Relaxed structures from a DFT study of these cases:
- N on O's site with added F near the interface of amorphous Al2O3 on amorphous InGaZnO4
- N on O's site near the interface of amorphous Al2O3 on amorphous InGaZnO4

They can include metastable forms and reference structures, such as a clean host or a free molecule. Learned potentials proposed many of the starting structures, and made any amorphous part.

A periodic cell (Al52Ga20In20NO157Zn20, charge +1), relaxed in r2SCAN:
270
Lattice="11 0 0 0 11 0 0 0 25.6374" pbc="T T T"
Ga 8.303 3.696 0.331
O 7.567 9.489 0.272
O 0.302 9.899 0.282
In 2.549 3.893 0.498
Zn 6.938 0.266 0.728
Zn 3.557 0.525 0.711
O 5.716 7.175 0.677
Ga 5.803 5.296 1.019
O 8.963 5.273 1.13
In 3.594 7.495 1.091
O 1.416 7.687 1.137
In 9.415 9.095 1.079
O 5.937 3.203 1.192
In 10.942 6.129 1.179
O 3.911 5.283 1.408
O 9.065 2.568 1.616
O 3.381 9.796 1.64
O 3.155 2.196 1.685
Zn 10.965 2.859 1.661
O 0.425 0.947 1.787
Zn 1.492 9.586 1.878
O 0.942 4.429 2.155
O 5.938 0.356 2.464
O 9.637 7.54 2.53
O 8.837 10.565 2.567
Ga 5.907 2.192 2.677
O 6.356 5.453 2.874
Zn 8.463 5.791 2.995
O 4.27 7.599 3.1
Ga 10.426 0.254 3.16
Zn 4.472 4.778 3.298
Ga 2.941 2.01 3.485
Zn 8.92 2.783 3.516
In 4.334 9.82 3.523
O 0.444 9.676 3.557
O 1.003 6.692 3.657
O 4.661 2.849 3.936
O 7.177 2.231 4.025
Ga 1.189 4.835 3.969
Ga 10.694 7.939 4.007
O 9.542 4.477 4.124
O 3.018 0.351 4.209
In 7.425 10.844 4.227
O 1.655 2.949 4.347
Zn 2.793 7.129 4.286
In 6.061 7.177 4.265
O 6.107 9.249 4.383
O 3.088 5.2 4.535
O 10.111 1.38 4.589
O 7.974 6.711 4.941
O 3.019 8.821 5.137
Zn 1.673 10.186 5.051
Ga 5.829 2.449 5.585
O 8.784 9.988 5.632
Zn 0.158 2.783 5.654
O 0.776 4.837 5.838
O 10.641 7.936 5.812
O 6.49 0.765 5.936
In 8.574 4.796 5.923
O 5.049 6.755 6.079
In 2.744 3.995 6.298
O 4.141 2.345 6.535
O 6.691 3.903 6.471
In 9.774 0.48 6.682
In 8.69 8.094 6.702
O 0.846 10.723 6.726
Zn 0.557 6.508 6.764
In 3.98 8.284 6.948
O 9.534 2.756 6.968
Zn 2.74 0.931 7.059
O 1.413 2.546 7.203
Zn 5.563 5.364 7.299
O 4.127 10.368 7.347
N 9.04 5.996 7.589
O 1.894 7.719 7.609
In 6.344 10.761 7.714
O 6.949 8.723 7.79
Ga 0.848 9.262 7.898
O 3.91 4.532 7.97
O 10.412 5.725 8.146
O 8.4 0.358 8.289
In 7.988 2.451 8.491
Ga 4.332 2.746 8.503
O 10.142 8.867 8.479
O 6.004 1.922 8.627
In 0.009 3.486 8.665
O 3.291 1.209 9.039
O 4.238 8.285 9.09
Zn 8.079 5.537 9.234
O 6.08 5.894 9.188
O 10.762 1.357 9.303
O 1.907 9.86 9.348
Ga 3.808 10.206 9.258
O 9.014 3.851 9.642
Zn 2.253 7.579 9.597
In 6.318 8.175 9.713
Zn 1.496 0.778 9.793
O 5.625 10.424 9.829
O 1.529 4.018 9.983
Ga 9.979 7.912 10.081
O 4.434 3.42 10.344
Ga 4.721 5.26 10.332
O 8.247 7.191 10.327
In 9.415 0.2 10.377
O 0.537 7.088 10.536
Zn 5.956 1.311 10.556
O 7.885 1.586 10.653
O 3.251 6.383 10.718
Ga 2.738 3.082 11.121
O 9.756 9.38 11.264
O 2.046 1.444 11.522
In 1.118 5.384 11.634
In 9.038 2.972 11.711
O 3.38 9.338 11.781
O 5.444 5.926 11.978
Ga 4.217 7.502 11.953
O 5.893 8.485 11.981
Zn 7.52 6.394 12.079
O 10.847 3.708 12.249
O 5.116 1.23 12.26
Zn 4.964 10.33 12.393
O 10.056 1.009 12.46
O 2.755 4.254 12.52
O 8.063 4.639 12.451
Ga 0.866 1.249 12.897
Ga 9.797 8.982 13.074
O 8.295 7.823 13.276
Ga 2.254 9.106 13.261
Zn 4.299 4.889 13.411
O 0.515 8.291 13.436
O 3.234 7.343 13.474
Ga 5.891 2.034 13.677
O 7.763 2.2 13.708
O 0.494 5.626 13.656
Ga 6.671 8.49 13.812
O 1.501 10.768 13.805
O 5.829 3.841 14.004
Al 10.987 3.994 14.056
Al 7.689 4.093 14.08
O 6.213 10.236 14.073
O 0.797 2.412 14.292
O 9.496 10.019 14.556
Al 0.592 6.998 14.665
In 9.284 1.128 14.764
O 9.365 3.781 14.852
O 7.426 5.617 15.045
O 3.061 9.247 15.056
O 5.695 7.638 15.226
O 4.097 5.708 15.321
Al 3.606 7.525 15.301
O 5.305 1.483 15.381
O 10.164 7.279 15.637
Al 1.89 10.466 15.559
O 1.944 6.782 15.725
Al 6.159 10.963 15.687
O 3.028 3.397 15.774
Al 5.789 5.732 15.835
Al 1.354 2.507 16.038
O 0.632 4.252 16.003
Al 9.793 9.033 16.037
Al 2.414 5.051 16.053
Al 8.594 6.535 16.075
O 7.811 0.34 16.213
O 2.212 0.997 16.275
O 8.14 8.313 16.326
O 0.442 9.703 16.345
Al 4.562 2.792 16.4
O 10.491 1.879 16.48
Al 9.779 3.582 16.673
O 5.71 4.139 16.777
O 5.498 9.779 16.803
Al 6.484 8.257 16.942
O 8.042 2.827 17.247
O 8.907 5.163 17.189
O 3.933 7.68 17.28
O 6.652 6.428 17.361
Al 7.253 4.343 17.625
O 2.715 10.191 17.715
Al 7.883 1.167 17.779
O 2.49 5.212 17.827
O 4.269 1.962 17.918
Al 4.16 9.324 17.858
O 1.514 2.59 18.037
Al 2.613 1.064 18.127
Al 0.971 9.607 18.057
Al 2.709 6.878 18.32
O 10.304 3.531 18.494
O 1.359 7.967 18.542
O 6.464 0.552 18.645
Al 10.868 1.802 18.646
O 10.174 9.117 18.555
Al 1.148 4.307 18.656
O 6.73 8.523 18.72
O 0.847 0.219 18.834
O 9.301 0.834 18.77
O 0.118 5.759 18.904
Al 9.449 5.065 19.213
Al 7.195 6.811 19.155
O 7.452 4.764 19.332
O 8.936 6.853 19.323
Al 10.691 7.46 19.27
Al 5.098 1.539 19.466
O 4.538 9.358 19.643
Al 9.472 10.318 19.663
Al 6.369 9.991 19.796
O 3.321 0.916 19.888
O 3.442 6.743 19.933
O 1.886 4.238 20.349
O 5.939 6.406 20.355
O 0.443 1.931 20.452
O 5.978 2.818 20.463
O 7.982 10.186 20.517
Al 0.969 0.211 20.721
Al 4.828 7.779 20.738
Al 6.151 4.639 20.79
O 5.553 0.371 20.882
O 9.763 4.723 20.944
O 2.071 9.773 20.87
Al 3.753 10.507 20.948
O 0.102 7.497 21.005
Al 2.946 5.482 21.062
O 10.438 10.383 21.097
Al 1.301 3.001 21.49
O 6.187 8.789 21.474
O 4.377 4.591 21.658
Al 6.589 1.667 21.824
Al 0.045 5.798 21.809
Al 1.664 8.178 21.779
O 3.606 8.213 22.023
Al 7.588 9.617 22.142
O 1.811 6.277 22.158
O 8.265 2.34 22.26
O 7.198 4.86 22.299
Al 8.883 4.186 22.395
O 1.001 0.483 22.547
O 2.693 2.47 22.534
O 0.416 3.966 22.645
O 3.87 10.933 22.776
Al 4.147 3.386 22.942
Al 10.614 10.245 22.882
O 6.984 0.104 23.016
O 9.06 9.082 23.005
O 5.605 2.396 23.148
O 9.787 5.943 23.103
Al 2.472 0.857 23.326
O 0.774 8.86 23.296
Al 4.157 7.898 23.644
Al 6.602 5.766 23.702
O 5.037 6.426 23.658
Al 9.29 7.468 23.778
Al 5.353 10.823 23.758
Al 8.712 1.706 23.873
O 10.011 0.521 24.218
O 9.323 3.524 24.227
O 7.591 7.171 24.218
Al 0.104 3.928 24.343
O 5.365 9.117 24.271
O 4.075 3.48 24.722
O 2.848 8.033 24.789
O 2.161 0.533 24.994
Al 5.721 2.616 25.039
Al 1.056 8.382 25.027
O 6.721 4.603 25.083
O 7.508 1.935 25.178
O 1.009 5.145 25.222
Al 6.569 8.228 25.221
O 5.205 0.791 25.264
O 10.273 7.661 25.251
O 0.605 2.572 25.376
Al 0.454 0.728 25.537

A periodic cell (Al52Ga20In20NO157Zn20, net moment 1 μB), relaxed in r2SCAN:
270
Lattice="11 0 0 0 11 0 0 0 25.6374" pbc="T T T"
O 7.555 9.464 0.21
O 0.315 9.892 0.23
Ga 8.316 3.72 0.307
In 2.545 3.897 0.477
Zn 6.955 0.246 0.69
Zn 3.579 0.509 0.715
O 5.691 7.144 0.653
Ga 5.781 5.267 1.023
In 9.411 9.09 1.012
O 8.934 5.323 1.089
In 3.572 7.473 1.099
O 1.394 7.682 1.145
O 5.883 3.202 1.157
In 10.93 6.126 1.188
O 3.895 5.262 1.425
O 3.091 2.192 1.65
O 9.09 2.651 1.616
Zn 10.989 2.877 1.634
O 3.359 9.759 1.607
O 0.42 0.955 1.726
Zn 1.469 9.6 1.857
O 0.935 4.456 2.171
O 5.811 0.311 2.346
O 8.795 10.608 2.403
O 9.6 7.57 2.508
Ga 5.862 2.146 2.604
O 6.348 5.444 2.871
Zn 8.442 5.828 2.955
Ga 10.363 0.288 3.061
O 4.208 7.55 3.114
Zn 4.428 4.77 3.342
Ga 2.836 2.021 3.445
Zn 8.882 2.875 3.536
O 0.393 9.721 3.513
In 4.288 9.794 3.502
O 0.91 6.703 3.716
O 7.214 2.047 3.846
O 4.595 2.786 3.862
Ga 1.047 4.849 4.029
Ga 10.635 8.008 3.99
O 2.955 0.349 4.132
O 9.634 4.563 4.104
In 7.343 10.846 4.057
Zn 2.716 7.125 4.287
In 6.015 7.123 4.284
O 6.103 9.192 4.253
O 1.595 2.993 4.359
O 10.115 1.429 4.478
O 3.022 5.203 4.575
O 7.998 6.778 4.939
Zn 1.626 10.225 5.029
O 2.955 8.834 5.12
O 8.724 10.03 5.429
Ga 5.565 2.297 5.49
Zn 0.224 2.761 5.704
O 6.262 0.652 5.772
O 6.323 3.945 5.761
O 10.579 8.094 5.804
O 0.712 4.914 5.99
In 8.817 5.016 5.963
O 5.038 6.811 6.132
In 2.753 4.117 6.402
In 9.741 0.496 6.455
In 8.572 8.216 6.549
O 4.025 2.335 6.578
O 0.823 10.77 6.724
Zn 0.31 6.601 6.843
In 3.872 8.3 6.941
O 9.746 2.631 6.992
N 7.153 4.236 6.996
Zn 2.675 0.941 7.164
O 1.49 2.575 7.251
Zn 5.674 5.52 7.416
O 4.055 10.386 7.362
O 9.363 6.353 7.55
O 1.745 7.734 7.634
In 6.272 10.806 7.646
O 6.979 8.793 7.784
Ga 0.812 9.349 7.936
O 8.341 0.455 8.046
O 4.025 4.565 8.016
In 7.947 2.612 8.288
Ga 4.351 2.746 8.528
O 5.987 1.856 8.578
O 10.109 9.13 8.655
In 0.13 3.13 8.797
Zn 8.35 5.639 9.14
O 4.229 8.293 9.061
O 3.287 1.204 9.156
O 6.177 6.009 9.317
Ga 3.839 10.215 9.276
O 1.937 9.796 9.397
O 9.173 3.896 9.489
O 10.863 1.203 9.565
Zn 2.283 7.612 9.593
In 6.335 8.19 9.707
O 5.662 10.402 9.825
In 9.283 10.951 9.917
O 1.651 3.936 9.968
Zn 1.57 0.584 10.103
Ga 10.021 7.987 10.177
O 8.329 7.21 10.322
O 4.54 3.424 10.361
Ga 4.784 5.277 10.36
O 0.516 6.98 10.388
Zn 6.055 1.302 10.519
O 7.998 1.513 10.526
O 3.274 6.403 10.727
Ga 2.854 3.023 11.139
O 9.808 9.464 11.326
In 1.23 5.367 11.571
O 2.136 1.44 11.701
In 9.088 2.833 11.671
O 3.389 9.37 11.815
O 5.465 5.944 12.028
Zn 7.559 6.327 12.035
Ga 4.237 7.519 11.973
O 5.9 8.504 11.979
O 10.855 3.75 12.096
O 5.2 1.241 12.228
O 8.098 4.55 12.392
Zn 5.01 10.346 12.38
O 2.834 4.257 12.483
O 10.105 1.161 12.802
Ga 0.933 1.304 13.071
Ga 9.808 8.981 13.107
O 8.315 7.786 13.246
Ga 2.28 9.135 13.306
Zn 4.324 4.909 13.432
O 0.55 8.277 13.413
O 3.254 7.355 13.491
O 0.594 5.589 13.643
Ga 5.905 2.052 13.68
O 7.762 2.21 13.767
Ga 6.697 8.469 13.788
Al 10.95 3.992 13.854
O 1.514 10.774 13.907
O 5.847 3.857 14.009
Al 7.729 4.078 14.054
O 6.249 10.222 14.066
O 0.987 2.647 14.309
Al 0.646 6.976 14.639
O 9.495 9.954 14.609
In 9.282 1.079 14.791
O 9.451 3.87 14.823
O 7.455 5.6 15.026
O 3.109 9.251 15.082
O 5.733 7.633 15.222
O 4.129 5.717 15.34
Al 3.645 7.527 15.315
O 5.305 1.468 15.372
O 10.21 7.241 15.606
Al 1.945 10.455 15.647
O 1.975 6.782 15.734
Al 6.175 10.952 15.673
O 3.062 3.422 15.833
Al 5.825 5.709 15.831
Al 8.646 6.495 16.04
Al 1.38 2.55 16.081
Al 2.47 5.072 16.11
Al 9.835 8.981 16.07
O 7.818 0.311 16.225
O 2.231 1.025 16.291
O 10.525 1.893 16.404
Al 4.587 2.777 16.411
O 0.693 4.281 16.374
O 8.188 8.251 16.357
O 0.475 9.672 16.375
Al 9.841 3.592 16.664
O 5.743 4.113 16.77
O 5.53 9.77 16.798
Al 6.514 8.236 16.934
O 8.07 2.803 17.212
O 8.914 5.147 17.186
O 3.96 7.693 17.285
O 6.638 6.409 17.366
Al 7.282 4.311 17.615
O 2.729 10.188 17.688
Al 7.905 1.156 17.776
O 4.294 1.942 17.926
O 2.595 5.238 17.876
Al 4.191 9.334 17.852
Al 2.631 1.066 18.143
O 1.526 2.549 18.099
Al 0.985 9.59 18.086
Al 2.754 6.902 18.344
O 10.277 3.491 18.519
Al 1.126 4.331 18.49
O 6.49 0.542 18.649
O 1.382 7.959 18.569
O 10.181 9.091 18.55
Al 10.891 1.801 18.717
O 6.751 8.514 18.714
O 9.329 0.815 18.759
O 0.097 5.758 18.84
O 0.858 0.194 18.862
Al 7.202 6.793 19.141
Al 9.455 5.043 19.211
O 7.46 4.735 19.323
O 8.935 6.832 19.345
Al 10.692 7.435 19.266
Al 5.119 1.518 19.469
O 4.557 9.353 19.636
Al 9.489 10.3 19.66
Al 6.389 9.977 19.792
O 3.343 0.891 19.889
O 3.466 6.767 19.956
O 1.846 4.266 20.294
O 5.954 6.393 20.349
O 0.437 1.898 20.498
O 5.993 2.799 20.454
O 8 10.18 20.517
Al 0.979 0.183 20.745
Al 6.156 4.622 20.77
Al 4.851 7.768 20.75
O 5.572 0.354 20.881
O 9.779 4.702 20.939
O 2.081 9.749 20.858
Al 3.765 10.479 20.95
Al 2.942 5.465 21.019
O 0.119 7.462 20.994
O 10.448 10.351 21.099
Al 1.316 3.028 21.446
O 6.208 8.777 21.468
O 4.373 4.57 21.613
Al 6.597 1.654 21.82
Al 0.071 5.77 21.804
Al 1.679 8.156 21.768
O 3.625 8.237 22.024
O 1.843 6.27 22.15
Al 7.601 9.611 22.14
O 8.27 2.326 22.249
O 7.199 4.844 22.281
Al 8.881 4.178 22.379
O 2.696 2.459 22.491
O 1.018 0.43 22.564
O 0.459 3.983 22.631
O 3.879 10.932 22.762
Al 4.144 3.381 22.91
Al 10.623 10.215 22.886
O 6.986 0.089 23.016
O 9.066 9.063 23.001
O 5.613 2.407 23.126
O 9.796 5.924 23.09
Al 2.486 0.859 23.316
O 0.778 8.822 23.28
O 5.034 6.405 23.615
Al 4.145 7.87 23.642
Al 6.597 5.744 23.685
Al 9.287 7.444 23.762
Al 5.352 10.798 23.75
Al 8.719 1.704 23.867
O 10.011 0.513 24.2
O 9.33 3.525 24.199
O 7.584 7.149 24.194
Al 0.11 3.941 24.322
O 5.346 9.094 24.262
O 4.065 3.486 24.687
O 2.835 7.979 24.784
O 2.187 0.544 24.984
Al 5.718 2.617 25.01
Al 1.054 8.355 25.016
O 6.717 4.587 25.067
O 5.203 0.795 25.227
O 7.516 1.937 25.172
O 1 5.153 25.219
O 10.273 7.644 25.229
Al 6.552 8.196 25.202
O 0.611 2.577 25.333
Al 0.472 0.731 25.5

A periodic cell (Al52Ga20In20NO157Zn20, net moment 1 μB), relaxed in r2SCAN:
270
Lattice="11 0 0 0 11 0 0 0 25.6374" pbc="T T T"
O 7.529 9.457 0.236
O 0.267 9.907 0.238
Ga 8.27 3.698 0.304
In 2.495 3.881 0.454
Zn 6.944 0.24 0.748
Zn 3.513 0.527 0.665
O 5.661 7.153 0.672
Ga 5.724 5.259 0.979
O 8.898 5.302 1.07
In 10.879 6.136 1.093
In 3.502 7.467 1.093
O 1.345 7.697 1.111
In 9.384 9.095 1.053
O 5.841 3.148 1.165
O 3.842 5.262 1.387
O 3.064 2.192 1.645
O 9.015 2.615 1.618
O 3.307 9.791 1.55
Zn 10.919 2.876 1.686
O 0.335 0.953 1.752
Zn 1.428 9.615 1.865
O 0.852 4.496 2.137
O 5.812 0.273 2.44
O 9.651 7.525 2.493
O 8.721 10.581 2.485
Ga 5.751 2.126 2.638
O 6.287 5.382 2.811
Zn 8.468 5.771 2.959
Ga 10.311 0.259 3.123
O 4.165 7.64 3.074
Zn 4.4 4.716 3.285
Ga 2.766 2.011 3.441
In 4.207 9.84 3.446
Zn 8.765 2.8 3.515
O 0.396 9.728 3.538
O 1.109 6.794 3.74
O 4.524 2.785 3.905
Ga 1.161 4.932 3.936
Ga 10.735 7.97 3.948
O 7.047 2.133 3.969
In 5.999 7.142 4.043
O 2.862 0.341 4.11
O 9.399 4.481 4.164
In 7.255 10.893 4.23
O 1.515 3.002 4.301
O 10.019 1.424 4.515
O 3.031 5.158 4.523
O 5.915 9.239 4.54
Zn 2.902 7.118 4.577
O 7.88 6.733 4.842
Zn 1.609 10.202 5.126
O 3.045 8.92 5.219
O 8.719 10.089 5.474
Ga 5.668 2.442 5.558
Zn 10.841 2.993 5.577
O 10.496 8.016 5.735
O 0.634 4.873 5.82
O 4.923 6.776 5.818
O 6.242 0.737 5.951
In 8.354 4.824 5.961
In 2.541 3.897 6.21
O 6.408 4.031 6.204
In 8.509 8.171 6.375
In 4.703 8.735 6.53
In 9.735 0.536 6.565
O 4.02 2.408 6.59
O 9.165 2.88 6.763
Zn 0.072 6.446 6.768
O 0.773 10.605 6.821
O 1.146 2.411 7.015
Zn 5.356 5.437 7.137
Zn 2.584 0.862 7.288
O 9.143 6.21 7.387
O 6.797 8.853 7.447
O 4.092 10.496 7.618
O 1.424 7.396 7.759
In 6.259 0.011 7.916
O 3.588 4.717 7.883
Ga 0.805 9.121 8.036
O 8.373 0.533 8.208
Ga 4.215 2.902 8.476
O 4.32 7.921 8.548
In 7.981 2.765 8.555
O 5.927 2.028 8.664
Zn 2.823 6.509 8.726
O 10.067 9.111 8.738
In 0.469 2.929 8.915
N 6.113 5.669 8.961
O 2.871 1.754 9.053
O 7.265 4.782 9.224
Zn 9.131 5.592 9.338
In 6.421 7.875 9.302
O 1.984 9.742 9.344
Ga 3.819 9.552 9.358
O 0.001 1.048 9.633
O 9.628 3.684 9.588
O 5.639 9.999 9.834
O 1.703 4.145 10.007
In 9.299 0.048 10.1
Zn 1.772 0.441 10.153
O 8.174 7.268 10.294
Ga 9.883 8.047 10.257
O 4.545 3.439 10.381
Ga 4.93 5.259 10.416
O 10.765 6.474 10.386
O 7.943 1.679 10.591
O 3.421 6.41 10.587
Zn 5.978 1.915 10.652
Ga 2.813 3.119 11.14
O 9.758 9.483 11.423
In 1.053 5.376 11.635
O 3.475 9.325 11.581
O 2.182 1.495 11.675
In 9.203 2.889 11.735
Ga 4.304 7.486 11.921
O 5.543 5.905 12.049
Zn 7.615 6.377 12.04
Zn 5.284 10.282 11.975
O 5.924 8.442 12.149
O 5.256 1.171 12.218
O 0.007 3.613 12.304
O 8.177 4.588 12.425
O 2.802 4.346 12.502
O 10.079 1.059 12.727
Ga 0.902 1.318 12.965
Ga 9.831 8.998 13.21
Ga 2.374 9.145 13.172
O 8.369 7.774 13.347
Zn 4.359 4.843 13.427
O 3.269 7.404 13.415
O 0.596 8.301 13.363
Ga 5.959 1.932 13.709
O 0.49 5.642 13.661
O 7.801 2.18 13.776
O 1.587 10.769 13.755
O 5.865 3.766 13.95
Ga 6.732 8.504 13.851
Al 7.732 4.052 14.05
Al 0.067 3.993 14.107
O 6.43 10.278 14.108
O 0.947 2.463 14.362
Al 0.667 7.042 14.629
O 9.57 9.966 14.727
In 9.319 1.073 14.797
O 9.428 3.803 14.864
O 7.453 5.577 15.039
O 3.166 9.277 15.019
O 4.141 5.721 15.284
Al 3.669 7.55 15.264
O 5.741 7.632 15.261
O 5.342 1.443 15.411
Al 1.969 10.476 15.495
O 2.014 6.8 15.689
O 10.27 7.284 15.659
Al 6.246 10.943 15.709
O 3.089 3.413 15.805
Al 5.822 5.742 15.833
O 0.692 4.278 16.046
Al 2.472 5.071 16.049
Al 8.697 6.509 15.97
Al 1.428 2.522 16.082
Al 9.881 9.001 16.233
O 7.869 0.352 16.279
O 2.264 0.985 16.283
O 0.589 9.666 16.323
Al 4.616 2.778 16.395
O 8.2 8.224 16.364
O 10.541 1.889 16.52
Al 9.802 3.587 16.674
O 5.745 4.128 16.743
O 5.576 9.759 16.816
Al 6.538 8.216 16.945
O 8.939 5.19 17.179
O 8.071 2.861 17.27
O 3.951 7.691 17.277
O 6.614 6.387 17.402
Al 7.271 4.393 17.602
Al 7.901 1.206 17.808
O 2.525 5.235 17.826
O 2.811 10.214 17.767
O 4.309 1.974 17.926
Al 4.236 9.318 17.856
O 1.565 2.592 18.041
Al 1.089 9.625 18.02
Al 2.67 1.07 18.126
Al 2.735 6.898 18.316
O 10.153 9.121 18.382
O 10.343 3.545 18.487
Al 10.893 1.801 18.596
Al 1.164 4.321 18.616
O 1.378 7.987 18.551
O 6.487 0.562 18.661
O 6.753 8.509 18.728
O 0.865 0.207 18.805
O 9.323 0.848 18.779
O 0.135 5.777 18.867
Al 9.469 5.078 19.183
Al 7.211 6.796 19.159
Al 10.705 7.465 19.227
O 7.471 4.775 19.327
O 8.955 6.869 19.327
Al 5.12 1.543 19.468
Al 9.486 10.3 19.598
O 4.573 9.356 19.652
Al 6.391 9.987 19.788
O 3.345 0.932 19.895
O 3.457 6.751 19.932
O 1.874 4.249 20.328
O 0.449 1.917 20.417
O 5.954 6.406 20.37
O 5.99 2.822 20.458
O 8.011 10.171 20.495
Al 0.978 0.201 20.683
Al 4.844 7.78 20.744
Al 6.161 4.637 20.777
O 2.095 9.774 20.847
O 5.572 0.37 20.885
O 9.767 4.73 20.914
Al 3.77 10.512 20.935
Al 2.944 5.482 21.043
O 0.112 7.508 20.965
O 10.466 10.323 21.028
Al 1.284 3.002 21.455
O 6.2 8.791 21.48
O 4.371 4.583 21.638
Al 6.586 1.669 21.818
Al 0.037 5.809 21.777
Al 1.671 8.181 21.753
O 3.606 8.203 22.018
O 1.801 6.273 22.136
Al 7.597 9.626 22.125
O 8.261 2.331 22.235
O 7.2 4.846 22.288
Al 8.89 4.181 22.367
O 0.983 0.472 22.503
O 2.673 2.466 22.499
O 0.382 3.944 22.617
Al 10.612 10.234 22.835
O 3.863 10.934 22.762
Al 4.129 3.375 22.916
O 6.988 0.1 23.016
O 9.06 9.077 22.974
O 5.592 2.391 23.131
O 9.777 5.947 23.068
Al 2.45 0.853 23.29
O 0.774 8.863 23.262
O 5.017 6.403 23.649
Al 4.128 7.87 23.643
Al 6.582 5.739 23.687
Al 9.256 7.462 23.746
Al 5.345 10.799 23.748
Al 8.68 1.692 23.853
O 9.994 0.523 24.171
O 9.29 3.527 24.202
O 7.563 7.149 24.198
Al 0.07 3.918 24.315
O 5.332 9.094 24.256
O 4.038 3.462 24.692
O 2.807 7.994 24.769
O 2.115 0.554 24.954
Al 5.687 2.587 25.021
Al 1.025 8.392 25.001
O 6.672 4.569 25.067
O 5.184 0.77 25.245
O 7.488 1.921 25.168
O 0.98 5.146 25.169
O 10.242 7.67 25.205
Al 6.525 8.194 25.209
O 0.559 2.584 25.372
Al 0.411 0.738 25.514
